Relaxed structures: Fm-3m YSb(100) on P4/nmm PrOCl(001)

4 cells of YSb(100) on 5 of PrOCl(001), with [01-1] along [120]; the film is strained by +3.9% and +3.9% in the plane and −1.0% along its normal. The learned potential PET-MAD placed the film on the substrate, for up to three pairs of terminations. DFT then relaxed up to 6 Å on each side of the interface, with the rest of the substrate held and the rest of the film rigid, and the same atoms of each slab alone.

The interface (30 Cl, 30 O, 30 Pr, 16 Sb and 16 Y atoms), relaxed in r2SCAN+rVV10:
122
Lattice="4.0679 8.1358 0 -8.1358 4.0679 0 0 0 44.8" pbc="T T F"
Cl -6.102 4.07 6.798
Cl -2.034 4.07 6.798
Cl 2.034 4.07 6.798
Cl -2.034 8.137 6.798
Cl 2.034 8.137 6.798
Pr -4.064 2.033 8.222
Pr 0.004 2.033 8.222
Pr -4.064 6.101 8.222
Pr 0.004 6.101 8.222
Pr -4.064 10.168 8.222
O -2.03 2.034 9.449
O -6.097 6.102 9.449
O -2.029 6.102 9.449
O 2.038 6.102 9.449
O -2.03 10.17 9.449
O -8.13 4.069 9.452
O -4.062 4.069 9.452
O 0.006 4.069 9.452
O -4.062 8.137 9.452
O 0.006 8.137 9.452
Pr -6.101 4.069 10.672
Pr -2.033 4.069 10.672
Pr 2.035 4.069 10.672
Pr -2.033 8.137 10.672
Pr 2.035 8.137 10.672
Cl -4.068 2.034 12.046
Cl 0 2.034 12.046
Cl -4.068 6.102 12.046
Cl 0 6.102 12.046
Cl -4.068 10.17 12.046
Cl -6.102 4.068 13.794
Cl -2.034 4.068 13.794
Cl 2.034 4.068 13.794
Cl -2.034 8.136 13.794
Cl 2.034 8.136 13.794
Pr -4.068 2.034 15.123
Pr 0 2.034 15.123
Pr -4.068 6.102 15.123
Pr 0 6.102 15.123
Pr -4.068 10.17 15.123
O 0 0 16.322
O -2.034 2.034 16.322
O -4.068 4.068 16.322
O 0 4.068 16.322
O -6.102 6.102 16.322
O -2.034 6.102 16.322
O 2.034 6.102 16.322
O -4.068 8.136 16.322
O 0 8.136 16.322
O -2.034 10.17 16.322
Pr -6.102 4.068 17.521
Pr -2.034 4.068 17.521
Pr 2.034 4.068 17.521
Pr -2.034 8.136 17.521
Pr 2.034 8.136 17.521
Cl -4.068 2.034 18.85
Cl 0 2.034 18.85
Cl -4.068 6.102 18.85
Cl 0 6.102 18.85
Cl -4.068 10.17 18.85
Cl -6.102 4.068 20.598
Cl -2.034 4.068 20.598
Cl 2.034 4.068 20.598
Cl -2.034 8.136 20.598
Cl 2.034 8.136 20.598
Pr 0.001 2.034 21.879
Pr -4.038 6.127 21.947
Pr -0.024 6.129 21.946
Pr -4.042 10.141 21.946
Pr -0.027 10.145 21.946
O -2.049 2.001 23.058
O -8.102 4.051 23.058
O -0.032 4.084 23.058
O -6.084 6.135 23.058
O -4.066 4.068 23.173
O -2.057 6.114 23.199
O 2.035 6.101 23.173
O -0.011 8.111 23.198
O -4.054 8.16 23.199
O -2.008 10.157 23.198
Pr -2.024 4.002 24.307
Pr -6.109 4.132 24.306
Pr 1.97 4.059 24.307
Pr 2.1 8.144 24.306
Pr -2.032 8.136 24.462
Cl 0 2.033 25.394
Cl -0.335 5.761 25.86
Cl -4.405 6.442 25.862
Cl 0.342 9.828 25.861
Cl -3.721 10.508 25.862
Sb -2.024 8.133 28.549
Sb -4.057 4.065 28.598
Sb 2.043 6.099 28.598
Sb 0.011 2.03 28.708
Y -0.959 5.104 28.752
Y -5.053 7.068 28.752
Y 1.005 9.197 28.753
Y -3.088 11.162 28.753
Y -4.056 4.065 31.711
Y 2.045 6.099 31.711
Y -2.023 8.133 31.685
Y 0.012 2.031 31.752
Sb -1.007 5.09 31.772
Sb -5.065 7.118 31.772
Sb 1.02 9.148 31.772
Sb -3.038 11.175 31.772
Sb 0.01 2.032 34.783
Sb -4.058 4.066 34.783
Y -1.001 5.081 34.848
Sb 2.044 6.1 34.783
Y -5.069 7.115 34.848
Sb -2.024 8.134 34.783
Y 1.033 9.149 34.848
Y -3.035 11.183 34.848
Y 0.007 2.028 37.745
Y -4.061 4.062 37.745
Y 2.041 6.096 37.745
Y -2.027 8.13 37.745
Sb -1.009 5.079 37.963
Sb -5.077 7.113 37.963
Sb 1.025 9.146 37.963
Sb -3.043 11.18 37.963

The strained slab of Fm-3m YSb(100) alone (16 Sb and 16 Y atoms), relaxed in r2SCAN+rVV10:
32
Lattice="4.0679 8.1358 0 -8.1358 4.0679 0 0 0 22.4" pbc="T T F"
Sb 0.017 2.029 6.506
Sb -4.051 4.063 6.506
Sb 2.051 6.097 6.506
Sb -2.017 8.131 6.506
Y -1 5.08 6.727
Y -5.067 7.114 6.727
Y 1.035 9.148 6.727
Y -3.034 11.182 6.727
Y 0.019 2.026 9.624
Y -4.048 4.061 9.624
Y 2.054 6.094 9.624
Y -2.014 8.129 9.624
Sb -0.998 5.078 9.707
Sb -5.066 7.112 9.707
Sb 1.036 9.146 9.707
Sb -3.032 11.18 9.707
Sb 0.019 2.024 12.704
Sb -4.049 4.058 12.704
Sb 2.053 6.092 12.704
Sb -2.015 8.126 12.704
Y -0.993 5.073 12.769
Y -5.061 7.107 12.769
Y 1.041 9.141 12.769
Y -3.027 11.175 12.769
Y 0.016 2.02 15.666
Y -4.052 4.054 15.666
Y 2.05 6.088 15.666
Y -2.018 8.122 15.666
Sb -1.001 5.071 15.884
Sb -5.069 7.105 15.884
Sb 1.033 9.139 15.884
Sb -3.035 11.173 15.884
